Relaxed structures from a DFT study of a Si dangling bond (backed by two Si and one Ge, a model of the Pb1 centre) near the interface of SiO2 on Si0.5Ge0.5(001) strained to Si

They can include metastable forms and reference structures, such as a clean host or a free molecule. Learned potentials proposed many of the starting structures, and made any amorphous part.

A reaction's end (Ge44H7O69Si89, charge +1), relaxed in r2SCAN:
209
Lattice="10.8886 0 0 0 10.8886 0 0.5626 0.159 30.5215" pbc="T T T"
O 2.857 8.146 0.104
O 8.369 2.655 0.218
Si 1.686 7.069 0.544
Si 4.39 4.124 0.59
Si 3.93 9.308 0.584
Si 1.311 1.221 0.661
Si 7.277 1.525 0.722
Si 7.491 7.335 0.718
Si 9.131 9.087 0.704
Si 9.439 3.771 0.795
Si 2.795 5.38 1.829
Ge 0.13 8.216 1.922
Ge 5.614 8.217 1.902
Ge 5.712 2.779 2.01
Si 8.302 5.483 1.956
Si 2.807 10.866 1.962
Ge 0.102 2.621 2.13
Si 8.275 10.806 2.078
Ge 4.209 1.375 3.32
Ge 4.198 6.753 3.262
Si 1.524 4.071 3.353
Si 7.01 4.146 3.428
Ge 9.703 6.78 3.386
Si 1.482 9.541 3.384
Si 6.871 9.541 3.442
Ge 9.615 1.256 3.514
Si 2.88 2.755 4.749
Si 2.869 8.165 4.701
Si 8.313 2.754 4.813
Ge 0.161 5.385 4.81
Ge 5.549 5.425 4.79
Si 8.298 8.181 4.756
Ge 5.523 10.887 4.83
Ge 0.138 10.798 4.887
Ge 1.538 1.374 6.182
Ge 6.954 1.384 6.203
Si 4.186 4.078 6.194
Si 9.65 4.061 6.217
Ge 1.56 6.806 6.169
Ge 6.964 6.814 6.182
Si 4.147 9.502 6.177
Si 9.603 9.478 6.23
Ge 0.15 2.738 7.623
Ge 5.578 2.768 7.616
Si 2.862 5.417 7.602
Si 8.287 5.401 7.587
Ge 0.142 8.16 7.599
Ge 5.568 8.206 7.594
Si 2.831 10.847 7.588
Si 8.28 10.859 7.604
Ge 9.622 1.349 9.021
Ge 4.174 1.353 8.971
Si 1.537 4.079 9.009
Si 6.967 4.088 9.025
Ge 4.195 6.804 9.019
Ge 9.64 6.764 8.991
Si 1.501 9.521 9.004
Si 6.941 9.542 9.011
Si 2.876 2.742 10.404
Si 8.295 2.749 10.438
Ge 5.583 5.414 10.444
Ge 11.029 5.384 10.415
Si 2.848 8.209 10.414
Si 8.292 8.168 10.359
Ge 11.013 10.842 10.43
Ge 5.542 10.887 10.406
Ge 1.558 1.346 11.808
Ge 6.894 1.402 11.835
Si 4.19 4.067 11.836
Si 9.659 4.066 11.836
Ge 1.53 6.785 11.808
Ge 7.001 6.808 11.825
Si 9.591 9.491 11.778
Si 4.165 9.571 11.817
Si 8.197 10.805 13.139
Ge 11.066 2.723 13.225
Si 2.881 5.418 13.237
Si 8.341 5.409 13.241
Ge 10.963 8.141 13.171
Ge 5.582 8.239 13.157
Ge 5.53 2.789 13.332
Si 2.864 10.89 13.294
Ge 9.633 1.22 14.457
Si 1.472 9.446 14.534
Si 1.584 4.034 14.644
Ge 4.269 6.845 14.583
Si 6.911 9.523 14.634
Si 6.998 4.144 14.674
Ge 9.636 6.793 14.696
Ge 4.16 1.394 14.806
Si 8.325 2.644 15.91
Si 2.825 8.167 15.94
Si 10.944 10.714 15.853
Si 8.265 8.219 16.046
Ge 11.12 5.445 16.075
Ge 5.821 5.702 16.069
Ge 5.617 10.87 16.136
Si 3.014 2.989 16.234
O 1.041 0.93 16.56
Si 10.082 3.597 17.009
Si 4.274 4.586 17.339
Si 4.007 9.583 17.342
Si 9.453 9.715 17.341
Si 7.321 1.114 17.392
Si 1.886 6.582 17.386
Si 0.769 2.021 17.73
O 2.248 2.695 17.716
Ge 6.977 7.132 17.744
O 3.11 5.621 17.892
O 8.431 10.897 17.877
H 3.089 10.532 18.035
O 5.111 3.985 18.598
O 6.819 1.951 18.691
O 1.16 7.202 18.697
O 10.013 8.912 18.656
Si 5.386 8.53 18.864
O 11.157 1.213 19.022
Si 6.41 3.376 19.342
O 7.706 4.378 19.304
O 9.665 6.35 19.413
Si 10.673 7.636 19.422
Si 8.088 5.95 19.6
O 5.996 9.828 19.686
O 4.788 7.513 20.005
Si 10.947 1.232 20.628
O 5.948 3.123 20.851
O 11.06 8.109 20.913
O 9.366 1.198 21.011
O 0.751 2.591 21.12
O 4.705 0.81 21.19
O 7.772 6.234 21.174
Si 5.679 10.413 21.176
O 0.724 10.753 21.201
O 3.34 3.008 21.416
Si 4.6 7.674 21.616
Si 4.783 2.357 21.677
O 7.069 10.897 21.814
O 1.643 4.961 21.87
Si 10.954 9.421 21.86
Si 1.867 3.343 22.011
O 3.078 7.27 21.97
O 4.95 9.215 21.997
Si 8.622 0.246 22.107
O 9.373 9.701 22.095
O 5.58 6.695 22.432
Si 7.06 6.088 22.638
Si 2.374 6.07 22.797
O 6.994 4.541 23.121
H 10.163 4.879 23.114
O 5.244 2.509 23.221
H 9.652 4.38 23.32
O 0.802 9.15 23.259
O 8.77 0.934 23.549
O 1.648 2.775 23.502
O 3.523 5.248 23.586
O 7.782 6.95 23.801
O 1.375 6.683 23.9
Si 6.221 3.48 24.082
H 2.053 3.204 24.264
Si 0.7 8.05 24.437
O 10.063 7.725 24.767
O 7.232 2.547 24.923
Si 8.105 1.187 24.992
Si 3.939 5.1 25.132
O 5.349 4.325 25.151
Si 8.612 7.198 25.171
O 7.188 10.788 25.395
O 2.75 4.19 25.766
O 4.056 6.548 25.82
O 1.415 8.613 25.752
O 9.328 1.41 26.023
O 8.721 5.793 25.988
O 7.961 8.346 26.122
O 5.442 8.812 26.175
Si 6.888 9.533 26.385
H 2.857 10.601 26.367
O 0.778 2.659 26.626
Si 4.559 7.649 26.899
Si 2.173 9.429 26.922
Si 10.177 2.219 27.127
Si 2.053 3.543 27.075
O 9.385 3.6 27.464
Si 8.99 5.177 27.462
O 3.272 8.389 27.549
O 3.152 2.606 27.795
O 5.314 4.155 27.892
O 6.929 10.149 27.892
O 5.441 6.837 28.001
O 1.102 9.933 28.032
O 1.647 4.754 28.056
O 10.211 6.028 28.142
O 5.416 1.45 28.213
O 7.633 5.345 28.32
O 10.379 1.183 28.365
Si 4.598 2.817 28.481
Si 6.047 5.446 28.572
Si 6.176 0.219 28.955
Si 0.6 5.523 29.01
Si 11.031 10.746 29.047
O 1.418 6.715 29.739
O 9.909 9.732 29.65
H 7.75 7.267 29.81
O 5.102 10.21 29.779
O 7.261 0.894 29.94
O 4.436 3.115 30.07
O 10.914 4.469 30.083
H 2.432 2.271 30.168
O 5.767 5.374 30.177
O 0.957 0.292 30.374

A reaction's end (Ge44H7O69Si89, charge +1), relaxed in r2SCAN:
209
Lattice="10.8886 0 0 0 10.8886 0 0.5626 0.159 30.5215" pbc="T T T"
O 2.863 8.155 0.138
O 8.377 2.664 0.253
Si 4.392 4.14 0.627
Si 1.689 7.08 0.582
Si 3.934 9.317 0.622
Si 1.314 1.236 0.704
Si 9.134 9.098 0.742
Si 7.282 1.538 0.759
Si 9.445 3.781 0.835
Si 7.496 7.345 0.755
Si 2.797 5.391 1.866
Ge 5.618 8.227 1.939
Ge 5.718 2.795 2.043
Si 8.308 5.493 1.991
Ge 0.135 8.227 1.958
Si 2.81 10.876 1.999
Si 8.277 10.818 2.115
Ge 0.105 2.633 2.172
Ge 4.201 6.763 3.301
Ge 4.215 1.387 3.354
Si 1.53 4.082 3.393
Ge 9.709 6.79 3.423
Si 1.486 9.551 3.423
Si 7.016 4.158 3.467
Si 6.875 9.551 3.481
Ge 9.618 1.265 3.554
Si 2.873 8.175 4.736
Si 2.887 2.764 4.785
Si 8.319 2.765 4.85
Ge 0.167 5.396 4.847
Ge 5.552 5.433 4.825
Si 8.304 8.191 4.789
Ge 0.142 10.808 4.923
Ge 5.527 10.897 4.866
Ge 1.546 1.381 6.218
Ge 6.959 1.395 6.24
Si 4.191 4.086 6.232
Ge 1.565 6.818 6.208
Ge 6.97 6.824 6.216
Si 4.15 9.511 6.214
Si 9.66 4.069 6.254
Si 9.608 9.486 6.266
Ge 5.583 2.776 7.65
Si 2.865 5.425 7.635
Si 8.297 5.412 7.616
Ge 0.148 8.174 7.635
Ge 5.574 8.214 7.625
Si 2.835 10.854 7.624
Si 8.285 10.867 7.636
Ge 0.158 2.744 7.657
Ge 4.176 1.363 9.008
Si 1.542 4.084 9.045
Ge 9.645 6.777 9.025
Si 1.506 9.529 9.047
Si 6.944 9.552 9.044
Ge 9.632 1.35 9.056
Si 6.981 4.098 9.053
Ge 4.199 6.812 9.052
Si 2.879 2.748 10.437
Ge 11.032 5.392 10.443
Si 2.852 8.21 10.45
Si 8.297 8.181 10.39
Ge 5.545 10.893 10.438
Si 8.307 2.758 10.462
Ge 5.599 5.422 10.463
Ge 11.017 10.846 10.475
Ge 1.557 1.361 11.85
Ge 1.538 6.778 11.844
Si 9.591 9.49 11.823
Ge 6.915 1.403 11.859
Si 4.209 4.079 11.854
Si 9.663 4.076 11.87
Ge 7 6.825 11.855
Si 4.166 9.578 11.852
Ge 10.957 8.118 13.207
Ge 5.585 8.254 13.192
Si 8.206 10.814 13.183
Ge 5.543 2.78 13.347
Ge 11.083 2.759 13.255
Si 2.91 5.416 13.259
Si 8.342 5.427 13.267
Si 2.856 10.89 13.319
Ge 9.641 1.259 14.491
Ge 4.266 6.864 14.618
Si 1.448 9.449 14.555
Si 1.613 4.066 14.672
Si 6.964 4.198 14.7
Si 6.913 9.532 14.679
Ge 4.171 1.39 14.819
Ge 9.616 6.798 14.755
Si 8.146 2.518 15.823
Si 10.927 10.718 15.872
Si 2.799 8.176 15.961
Ge 11.159 5.439 16.06
Ge 5.804 5.739 16.13
Si 8.261 8.241 16.103
Si 3.06 2.983 16.236
Ge 5.569 10.839 16.178
O 1.073 0.907 16.553
H 8.896 3.352 17.028
Si 7.235 1.094 17.449
Si 4.245 4.61 17.375
Si 1.849 6.605 17.406
Si 3.946 9.581 17.392
Si 9.44 9.756 17.387
Si 10.367 3.766 17.491
O 2.379 2.586 17.743
Si 0.89 1.94 17.773
Ge 6.943 7.188 17.793
O 3.063 5.628 17.919
O 8.408 10.938 17.916
H 3.033 10.545 18.069
O 6.816 2.018 18.715
O 5.049 4.001 18.651
O 1.116 7.221 18.717
O 10.014 8.986 18.714
H 9.985 4.13 18.867
Si 5.337 8.553 18.912
O 0.372 1.12 19.055
Si 6.36 3.422 19.391
O 7.616 4.466 19.369
O 9.603 6.447 19.475
Si 10.655 7.693 19.469
Si 8.029 6.031 19.663
O 5.945 9.86 19.718
O 4.773 7.527 20.064
Si 10.985 1.218 20.656
O 5.916 3.133 20.897
O 9.394 1.181 21.005
O 11.079 8.15 20.955
O 0.75 2.611 21.109
O 7.745 6.3 21.244
Si 5.674 10.423 21.226
O 4.698 0.817 21.272
O 0.764 10.777 21.301
O 3.321 3.007 21.496
Si 4.769 2.367 21.745
Si 4.586 7.684 21.676
O 7.09 10.895 21.813
O 1.627 4.982 21.886
Si 10.979 9.439 21.934
Si 1.835 3.364 22.042
O 3.06 7.291 22.028
Si 8.636 0.264 22.128
O 4.965 9.219 22.054
O 9.399 9.725 22.168
O 5.547 6.689 22.497
Si 7.038 6.11 22.703
Si 2.355 6.077 22.837
O 7.015 4.554 23.162
O 5.251 2.529 23.28
O 0.826 9.146 23.326
O 1.553 2.815 23.529
O 8.749 0.993 23.552
O 3.501 5.242 23.617
O 1.355 6.669 23.949
O 7.747 6.973 23.871
Si 6.233 3.504 24.132
H 1.977 3.218 24.295
Si 0.693 8.037 24.495
O 10.045 7.732 24.788
Si 8.111 1.208 25.017
O 7.23 2.566 24.985
O 5.357 4.367 25.181
Si 3.933 5.117 25.162
Si 8.603 7.212 25.227
O 7.211 10.795 25.415
O 2.758 4.197 25.806
O 4.045 6.574 25.838
O 1.392 8.576 25.826
O 9.347 1.421 26.034
O 8.724 5.801 26.029
O 7.973 8.361 26.186
O 5.454 8.825 26.195
Si 6.896 9.551 26.418
H 2.827 10.593 26.362
O 0.784 2.672 26.657
Si 4.567 7.664 26.92
Si 2.168 9.428 26.961
Si 2.057 3.554 27.114
Si 10.183 2.225 27.152
O 9.387 3.602 27.494
Si 8.992 5.179 27.503
O 3.29 8.411 27.582
O 3.15 2.614 27.838
O 5.31 4.164 27.924
O 6.927 10.173 27.92
O 5.45 6.843 28.013
O 1.649 4.767 28.09
O 1.117 9.945 28.08
O 10.211 6.031 28.183
O 5.413 1.462 28.252
O 10.379 1.185 28.386
O 7.633 5.344 28.358
Si 4.597 2.828 28.521
Si 6.046 5.454 28.602
Si 6.177 0.234 28.995
Si 0.604 5.532 29.051
Si 11.034 10.758 29.086
O 9.914 9.742 29.688
O 1.421 6.727 29.775
H 7.754 7.276 29.847
O 5.109 10.219 29.818
O 7.265 0.909 29.975
O 4.44 3.129 30.109
O 10.924 4.475 30.123
H 2.439 2.286 30.214
O 5.758 5.393 30.206
O 0.951 0.317 30.412

A reaction's end (Ge44H7O69Si89, charge +1), relaxed in r2SCAN:
209
Lattice="10.8886 0 0 0 10.8886 0 0.5626 0.159 30.5215" pbc="T T T"
O 2.858 8.148 0.103
O 8.37 2.657 0.217
Si 1.686 7.07 0.544
Si 4.39 4.125 0.59
Si 3.93 9.31 0.583
Si 1.312 1.223 0.661
Si 7.278 1.527 0.721
Si 7.492 7.336 0.717
Si 9.131 9.089 0.703
Si 9.44 3.773 0.795
Si 2.795 5.381 1.828
Ge 0.131 8.217 1.921
Ge 5.614 8.218 1.901
Ge 5.713 2.781 2.009
Si 8.303 5.485 1.954
Si 2.807 10.868 1.962
Ge 0.102 2.623 2.129
Si 8.276 10.807 2.078
Ge 4.21 1.377 3.32
Ge 4.198 6.755 3.262
Si 1.524 4.073 3.352
Si 7.011 4.148 3.427
Ge 9.704 6.782 3.385
Si 1.482 9.543 3.383
Si 6.872 9.543 3.441
Ge 9.615 1.258 3.513
Si 2.881 2.757 4.749
Si 2.87 8.167 4.7
Si 8.314 2.756 4.813
Ge 0.162 5.387 4.81
Ge 5.55 5.427 4.789
Si 8.299 8.183 4.755
Ge 5.524 10.888 4.83
Ge 0.139 10.8 4.886
Ge 1.539 1.376 6.181
Ge 6.955 1.386 6.202
Si 4.187 4.08 6.193
Si 9.651 4.063 6.217
Ge 1.56 6.808 6.168
Ge 6.965 6.816 6.181
Si 4.148 9.504 6.176
Si 9.604 9.48 6.229
Ge 0.151 2.74 7.622
Ge 5.579 2.77 7.615
Si 2.863 5.419 7.601
Si 8.288 5.403 7.586
Ge 0.143 8.162 7.598
Ge 5.569 8.208 7.594
Si 2.832 10.849 7.587
Si 8.281 10.861 7.604
Ge 4.175 1.355 8.97
Ge 9.623 1.351 9.02
Si 1.538 4.08 9.008
Si 6.968 4.09 9.025
Ge 4.196 6.806 9.019
Ge 9.64 6.766 8.99
Si 1.502 9.523 9.003
Si 6.941 9.544 9.01
Si 2.876 2.744 10.403
Si 8.295 2.751 10.437
Ge 5.583 5.416 10.443
Ge 11.029 5.386 10.414
Si 2.849 8.211 10.414
Si 8.293 8.17 10.358
Ge 11.014 10.844 10.43
Ge 5.543 10.889 10.406
Ge 1.559 1.347 11.807
Ge 6.894 1.404 11.835
Si 4.191 4.069 11.835
Si 9.66 4.067 11.835
Ge 1.531 6.787 11.807
Ge 7.002 6.81 11.824
Si 9.591 9.493 11.777
Si 4.165 9.573 11.817
Si 8.198 10.807 13.139
Ge 11.067 2.725 13.224
Si 2.881 5.419 13.236
Si 8.342 5.411 13.24
Ge 10.963 8.143 13.171
Ge 5.583 8.241 13.156
Ge 5.531 2.791 13.331
Si 2.865 10.892 13.293
Ge 9.634 1.221 14.456
Si 1.472 9.448 14.534
Si 1.585 4.035 14.643
Ge 4.27 6.846 14.582
Si 6.912 9.524 14.633
Si 6.998 4.146 14.673
Ge 9.637 6.795 14.695
Ge 4.161 1.396 14.806
Si 8.325 2.646 15.909
Si 2.826 8.168 15.939
Si 10.944 10.716 15.852
Si 8.266 8.22 16.045
Ge 11.121 5.446 16.074
Ge 5.822 5.704 16.068
Ge 5.618 10.871 16.135
Si 3.014 2.991 16.233
O 1.042 0.931 16.56
Si 10.082 3.599 17.008
Si 4.274 4.587 17.339
Si 4.008 9.585 17.341
Si 9.454 9.716 17.34
Si 7.321 1.115 17.39
Si 1.887 6.583 17.385
Si 0.77 2.022 17.73
O 2.248 2.696 17.715
Ge 6.977 7.134 17.744
O 3.11 5.623 17.891
O 8.431 10.898 17.877
H 3.089 10.534 18.034
O 5.111 3.987 18.598
O 6.819 1.953 18.689
O 1.161 7.204 18.695
O 10.014 8.914 18.656
Si 5.386 8.531 18.864
O 11.158 1.215 19.022
Si 6.411 3.377 19.341
O 7.707 4.379 19.302
O 9.666 6.351 19.411
Si 10.674 7.637 19.421
Si 8.088 5.951 19.599
O 5.996 9.829 19.686
O 4.788 7.514 20.005
Si 10.948 1.232 20.629
O 5.95 3.124 20.85
O 11.06 8.11 20.912
O 9.366 1.198 21.01
O 0.752 2.59 21.122
O 4.706 0.812 21.191
O 7.774 6.235 21.174
Si 5.679 10.414 21.176
O 0.725 10.753 21.2
O 3.342 3.011 21.413
Si 4.6 7.675 21.615
Si 4.784 2.359 21.676
O 7.069 10.897 21.814
O 1.641 4.96 21.875
Si 10.954 9.421 21.86
Si 1.869 3.342 22.012
O 3.078 7.268 21.969
O 4.949 9.216 21.997
Si 8.622 0.246 22.107
O 9.373 9.7 22.095
O 5.581 6.697 22.431
Si 7.061 6.089 22.637
Si 2.375 6.07 22.798
O 6.996 4.543 23.119
O 5.244 2.512 23.221
H 10.188 4.824 23.239
O 0.802 9.15 23.258
H 9.65 4.331 23.38
O 8.771 0.934 23.549
O 1.658 2.769 23.502
O 3.525 5.249 23.586
O 7.785 6.951 23.8
O 1.377 6.684 23.902
Si 6.223 3.483 24.081
H 2.062 3.199 24.264
Si 0.701 8.051 24.438
O 10.064 7.724 24.768
O 7.234 2.549 24.922
Si 8.106 1.188 24.992
Si 3.941 5.101 25.132
O 5.352 4.328 25.151
Si 8.612 7.2 25.172
O 7.187 10.791 25.394
O 2.753 4.189 25.766
O 4.057 6.55 25.821
O 1.416 8.615 25.751
O 9.328 1.411 26.023
O 8.718 5.796 25.989
O 7.962 8.349 26.12
O 5.442 8.813 26.174
Si 6.888 9.535 26.384
H 2.859 10.603 26.367
O 0.779 2.661 26.625
Si 4.56 7.65 26.899
Si 2.174 9.431 26.922
Si 10.178 2.22 27.126
Si 2.054 3.545 27.074
O 9.386 3.601 27.463
Si 8.99 5.178 27.462
O 3.273 8.39 27.549
O 3.152 2.607 27.796
O 5.313 4.157 27.892
O 6.929 10.15 27.891
O 5.442 6.839 28
O 1.103 9.935 28.032
O 1.647 4.756 28.054
O 10.211 6.03 28.142
O 5.416 1.452 28.212
O 7.633 5.345 28.322
O 10.38 1.185 28.364
Si 4.598 2.819 28.481
Si 6.047 5.447 28.572
Si 6.176 0.221 28.955
Si 0.601 5.525 29.009
Si 11.032 10.747 29.047
O 9.91 9.733 29.65
O 1.419 6.716 29.738
H 7.75 7.269 29.809
O 5.102 10.212 29.779
O 7.262 0.896 29.939
O 4.437 3.116 30.071
O 10.915 4.47 30.082
H 2.432 2.273 30.167
O 5.766 5.376 30.177
O 0.957 0.294 30.373

A reaction's end (Ge44H7O69Si89, charge +1), relaxed in r2SCAN:
209
Lattice="10.8886 0 0 0 10.8886 0 0.5626 0.159 30.5215" pbc="T T T"
O 2.861 8.158 0.136
O 8.377 2.666 0.251
Si 4.391 4.144 0.629
Si 1.687 7.083 0.581
Si 3.934 9.319 0.62
Si 1.316 1.239 0.705
Si 9.135 9.101 0.74
Si 7.281 1.541 0.758
Si 9.445 3.783 0.833
Si 7.497 7.348 0.753
Si 2.793 5.393 1.865
Ge 5.618 8.227 1.937
Ge 5.718 2.799 2.044
Si 8.308 5.495 1.989
Ge 0.135 8.231 1.958
Si 2.812 10.878 1.998
Si 8.276 10.819 2.113
Ge 0.103 2.634 2.172
Ge 4.2 6.765 3.299
Ge 4.215 1.39 3.354
Si 1.527 4.084 3.393
Ge 9.707 6.793 3.421
Si 1.486 9.554 3.422
Si 7.017 4.161 3.467
Si 6.873 9.553 3.478
Ge 9.616 1.265 3.553
Si 2.872 8.178 4.734
Si 2.884 2.767 4.783
Si 8.317 2.765 4.848
Ge 0.163 5.398 4.846
Ge 5.55 5.435 4.824
Si 8.302 8.193 4.787
Ge 0.141 10.809 4.922
Ge 5.526 10.899 4.864
Ge 1.544 1.383 6.217
Ge 6.957 1.397 6.24
Si 4.188 4.088 6.231
Ge 1.563 6.82 6.205
Ge 6.968 6.826 6.215
Si 4.148 9.514 6.212
Si 9.655 4.071 6.253
Si 9.605 9.488 6.265
Ge 5.578 2.776 7.649
Si 2.862 5.428 7.633
Si 8.289 5.41 7.615
Ge 0.145 8.173 7.632
Ge 5.572 8.218 7.624
Si 2.833 10.856 7.623
Si 8.282 10.869 7.635
Ge 0.156 2.748 7.654
Ge 4.175 1.363 9.011
Si 1.543 4.085 9.045
Ge 4.196 6.817 9.049
Ge 9.643 6.771 9.02
Si 1.502 9.531 9.041
Si 6.941 9.554 9.045
Ge 9.627 1.358 9.051
Si 6.969 4.101 9.056
Si 2.882 2.754 10.441
Ge 11.026 5.386 10.44
Si 2.85 8.215 10.446
Si 8.294 8.175 10.381
Ge 5.546 10.897 10.444
Si 8.294 2.758 10.461
Ge 5.584 5.426 10.468
Ge 11.016 10.855 10.462
Ge 1.558 1.362 11.845
Ge 1.534 6.777 11.834
Si 9.583 9.499 11.797
Ge 6.908 1.409 11.871
Si 4.206 4.08 11.874
Si 9.652 4.073 11.867
Ge 6.994 6.826 11.853
Si 4.162 9.58 11.854
Ge 11.039 2.717 13.245
Ge 10.967 8.145 13.174
Ge 5.58 8.252 13.193
Si 8.208 10.806 13.17
Si 2.893 5.423 13.272
Si 8.322 5.414 13.264
Si 2.861 10.903 13.32
Ge 5.557 2.803 13.371
Ge 9.607 1.229 14.503
Si 1.456 9.452 14.547
Ge 4.279 6.853 14.629
Si 1.579 4.021 14.653
Si 7.003 4.173 14.741
Ge 9.581 6.846 14.704
Si 6.9 9.548 14.671
Ge 4.169 1.41 14.825
Si 8.332 2.632 15.929
Ge 0.389 5.622 15.928
Si 10.943 10.713 15.872
Si 2.849 8.224 15.954
Ge 5.826 5.728 16.14
Si 8.248 8.266 16.099
Si 3.031 3.005 16.237
Ge 5.613 10.9 16.177
O 1.119 0.868 16.567
H 10.362 4.861 17.156
Si 7.301 1.158 17.434
Si 9.948 3.355 17.424
Si 4.244 4.616 17.373
Si 1.912 6.676 17.426
Si 3.992 9.637 17.388
Si 9.445 9.761 17.391
O 2.306 2.663 17.731
Si 0.865 1.927 17.759
Ge 6.95 7.198 17.796
O 3.085 5.66 17.925
O 8.425 10.948 17.927
H 3.062 10.579 18.069
O 6.816 2.026 18.723
O 5.005 3.969 18.654
O 1.119 7.228 18.721
O 9.99 8.954 18.712
H 9.516 3.634 18.808
Si 5.344 8.565 18.912
O 0.398 1.11 19.066
Si 6.322 3.413 19.402
O 7.538 4.498 19.408
O 9.619 6.387 19.441
Si 10.64 7.665 19.465
Si 8.029 6.038 19.671
O 5.956 9.854 19.741
O 4.749 7.534 20.043
Si 10.979 1.192 20.66
O 5.879 3.108 20.904
O 9.384 1.145 20.994
O 11.046 8.115 20.957
O 0.723 2.584 21.142
O 4.683 0.788 21.306
O 7.79 6.332 21.257
Si 5.671 10.404 21.25
O 0.752 10.742 21.297
O 3.295 2.969 21.522
Si 4.577 7.663 21.66
Si 4.749 2.341 21.767
O 7.08 10.883 21.847
O 1.618 4.959 21.899
Si 10.963 9.409 21.935
O 3.053 7.265 22.018
Si 8.632 0.245 22.134
Si 1.813 3.341 22.066
O 4.964 9.189 22.065
O 9.386 9.701 22.178
O 5.545 6.651 22.451
Si 7.042 6.106 22.694
Si 2.355 6.055 22.84
O 7.025 4.545 23.142
O 5.248 2.523 23.294
O 0.821 9.117 23.322
O 8.768 0.985 23.552
O 1.531 2.809 23.559
O 3.508 5.227 23.615
O 7.708 6.97 23.887
O 1.364 6.649 23.96
Si 6.245 3.503 24.124
H 1.968 3.212 24.318
Si 0.684 8.013 24.495
O 10.033 7.699 24.765
Si 8.124 1.208 25.013
O 7.247 2.568 24.973
O 5.379 4.375 25.176
Si 3.948 5.114 25.16
Si 8.589 7.204 25.227
O 7.219 10.798 25.413
O 2.777 4.194 25.813
O 4.057 6.575 25.825
O 1.362 8.559 25.834
O 9.356 1.421 26.034
O 8.707 5.796 26.034
O 7.983 8.366 26.186
O 5.462 8.828 26.192
H 2.811 10.578 26.334
Si 6.903 9.555 26.417
O 0.788 2.682 26.659
Si 4.572 7.665 26.911
Si 2.159 9.418 26.951
Si 2.063 3.56 27.118
Si 10.188 2.228 27.153
O 9.385 3.6 27.497
Si 8.986 5.177 27.506
O 3.289 8.408 27.567
O 3.147 2.615 27.848
O 5.307 4.166 27.925
O 6.931 10.177 27.919
O 5.452 6.845 28.007
O 1.653 4.777 28.089
O 1.122 9.945 28.08
O 10.208 6.031 28.181
O 5.413 1.463 28.251
O 10.387 1.188 28.386
O 7.631 5.34 28.367
Si 4.597 2.829 28.525
Si 6.043 5.456 28.602
Si 6.178 0.236 28.993
Si 0.602 5.536 29.049
Si 11.04 10.759 29.085
O 9.918 9.745 29.686
O 1.416 6.732 29.775
H 7.756 7.278 29.845
O 5.11 10.219 29.815
O 7.264 0.912 29.975
O 4.444 3.128 30.113
O 10.925 4.476 30.121
H 2.44 2.293 30.218
O 5.75 5.4 30.205
O 0.958 0.317 30.41
